Relaxed surfaces of Ba2ZnS3 (Pnma)

Miller indices refer to the conventional cell with roughly a = 8.8 Å, b = 4.2 Å, c = 17.1 Å. A slab's termination, or an adsorbate's site, needn't be the most stable one. Unless it was free, the lattice is the bulk crystal's, which may come from another functional.

A (114) slab (32 Ba, 48 S and 16 Zn atoms), relaxed in r2SCAN+rVV10 with the first 46 atoms held:
96
Lattice="9.7512 0 0 -2.3671 22.847 0 0 0 29.0666" pbc="T T F"
Zn 0.974 11.629 12.129
Ba 4.039 9.502 12.207
Ba 3.515 3.272 12.601
S 4.06 6.453 12.647
S -1.053 17.184 12.639
Ba 1.932 18.519 12.611
S 0.711 1.863 12.68
S 0.271 5.715 12.69
S 3.799 20.957 12.849
Zn 1.936 22.359 12.899
Ba 3.608 14.283 13.059
Ba 7.468 1.046 13.167
Zn 6.773 15.817 13.327
S 4.91 17.219 13.377
S 1.054 9.614 13.537
S 0.614 13.466 13.547
S 7.016 8.877 13.58
Ba 7.561 12.057 13.626
Ba 6.777 19.658 13.616
S 0.01 20.992 13.587
Ba 7.037 5.828 14.02
Zn 0.351 3.7 14.098
S 4.567 11.658 14.49
S 4.664 1.116 14.577
Ba 2.193 6.947 15.047
Zn -0.872 9.074 14.969
Ba 1.669 0.718 15.441
S 8.176 3.16 15.53
S 2.214 3.898 15.487
S 6.853 14.629 15.479
Ba 0.086 15.964 15.451
S 6.249 22.155 15.519
S 1.953 18.403 15.689
Zn 0.09 19.804 15.739
Ba 1.762 11.728 15.899
Ba 3.254 21.338 16.007
Zn 4.927 13.262 16.167
S 3.064 14.664 16.217
S 5.17 6.322 16.42
S 8.959 7.059 16.377
S 8.519 10.911 16.387
S -1.836 18.438 16.427
Ba 5.715 9.502 16.466
Ba 4.931 17.103 16.456
Zn 8.256 1.145 16.938
Ba 5.191 3.273 16.86
S 1.41 13.918 7.756
Ba 1.243 17.024 7.983
Ba 1.401 10.924 8.592
S -1.511 16.771 8.768
Zn 2.609 14.013 9.599
S 8.015 0.8 9.771
S 2.535 4.265 9.777
S 0.937 19.623 9.783
S 2.164 8.337 9.896
Ba 3.878 21.227 9.874
Zn -1.078 18.523 10.217
Zn 6.132 1.906 10.405
Ba -0.298 3.675 10.401
Ba 5.676 16.905 10.37
S 2.637 16.077 10.532
S 6.763 19.849 10.484
S -0.774 11.358 10.638
Ba -0.509 14.562 10.739
Ba -1.008 22.229 10.723
S 4.249 0.59 10.782
Zn 2.756 6.248 10.758
S 2.977 12.146 10.854
Ba -0.536 8.317 11.366
S 6.543 3.68 11.677
S 6.382 14.245 11.665
S 2.687 9.095 17.389
S 0.481 21.377 17.401
Ba 0.015 4.457 17.7
S 6.254 0.629 18.213
Zn 6.474 6.526 18.309
S 4.981 12.185 18.285
Ba 7.871 13.393 18.343
Ba 7.372 21.059 18.327
S 0.253 1.416 18.429
S 4.226 19.544 18.535
S 0.1 15.773 18.582
Ba -0.223 9.1 18.666
Zn 3.098 10.868 18.662
Ba 1.187 18.717 18.696
Zn 7.941 17.098 18.849
S 7.066 4.438 19.17
Ba 2.985 14.394 19.193
S 6.695 8.51 19.289
S 1.215 11.975 19.295
S 5.926 15.999 19.283
Zn 4.254 21.609 19.468
S -1.377 18.851 20.299
Ba 7.829 1.851 20.474
Ba 5.62 18.598 21.083
S 5.453 21.703 21.311

A (213) slab (32 Ba, 48 S and 16 Zn atoms), relaxed in r2SCAN+rVV10 with the first 54 atoms held:
96
Lattice="12.2101 0 0 -3.3646 19.2941 0 0 0 30.7242" pbc="T T F"
Zn 2.621 7.111 12.362
S 9.253 0.031 12.477
Ba 6.124 0.313 12.545
Ba -0.643 8.369 12.808
S 8.438 8.652 12.876
Zn 2.86 1.572 12.991
S 2.333 9.28 13.215
S 10.395 5.399 13.271
Ba 5.462 9.493 13.413
S 7.238 12.186 13.463
Ba 5.068 4.643 13.718
Ba 9.466 14.301 13.698
S -1.209 11.403 13.821
Zn 2.652 15.972 13.82
S 0.585 1.705 13.916
S 1.947 5.531 14.122
Zn 8.726 10.558 14.219
S 0.377 15.126 14.217
Ba 9.674 2.593 14.32
Ba 1.912 12.229 14.341
S 4.14 14.343 14.575
Ba 5.916 17.037 14.626
S 4.348 1.837 14.767
S 9.045 17.25 14.824
Zn -0.328 5.664 15.047
S 2.94 17.878 15.162
Ba -0.189 18.16 15.231
Ba 8.618 6.922 15.493
S 5.49 7.205 15.562
Zn 12.122 0.125 15.677
S -0.615 7.833 15.9
S 7.446 3.952 15.957
Ba 2.513 8.046 16.099
S 4.29 10.739 16.149
Ba 2.12 3.195 16.404
Ba 6.518 12.854 16.383
S 8.052 9.956 16.507
Zn -0.297 14.525 16.505
S 9.847 0.258 16.602
S 11.209 4.084 16.808
Zn 5.777 9.11 16.905
S 9.639 13.679 16.903
Ba 6.726 1.146 17.006
Ba -1.037 10.782 17.027
S 1.191 12.896 17.261
Ba 2.968 15.59 17.311
S 1.399 0.39 17.453
S 6.096 15.803 17.509
Zn 8.934 4.217 17.733
S -0.009 16.431 17.848
Ba 9.073 16.713 17.917
Ba 5.67 5.475 18.179
S 2.541 5.758 18.248
Zn 5.809 17.972 18.362
S 4.174 8.095 8.049
Ba 3.676 5.526 9.302
Zn 5.162 8.56 9.942
Ba 2.184 9.917 9.962
S -0.786 10.131 10.221
S 5.426 10.7 10.53
S 1.237 6.755 10.563
Ba 8.608 11.04 10.813
S -1.938 13.757 10.823
Ba 0.428 15.513 11.125
Zn -0.406 12.087 11.326
S 1.849 12.815 11.265
S 3.547 3.096 11.405
Zn 5.424 17.293 11.52
S 7.114 15.889 11.638
S 3.271 16.638 11.57
S 4.92 6.914 11.657
Ba 4.936 13.589 11.677
Ba 0.603 4.138 11.833
Ba 8.911 18.422 12.039
S -0.227 18.658 12.1
S 8.657 6.425 18.624
Ba -0.482 6.661 18.685
Ba 11.191 1.651 18.891
Ba 3.494 11.493 19.047
S 1.316 9.194 19.086
S 3.51 18.168 19.068
Zn 3.005 7.789 19.204
S 5.159 8.445 19.155
S 8.247 2.692 19.319
Zn 8.836 12.995 19.398
S 6.581 12.268 19.46
Ba 8.001 9.569 19.599
S -1.843 11.326 19.902
Ba -0.178 14.043 19.911
S 3.003 14.383 20.194
S 7.192 18.328 20.162
S 9.215 14.952 20.503
Ba 6.246 15.166 20.762
Zn 3.267 16.523 20.782
Ba 8.118 0.262 21.422
S 4.255 16.987 22.675
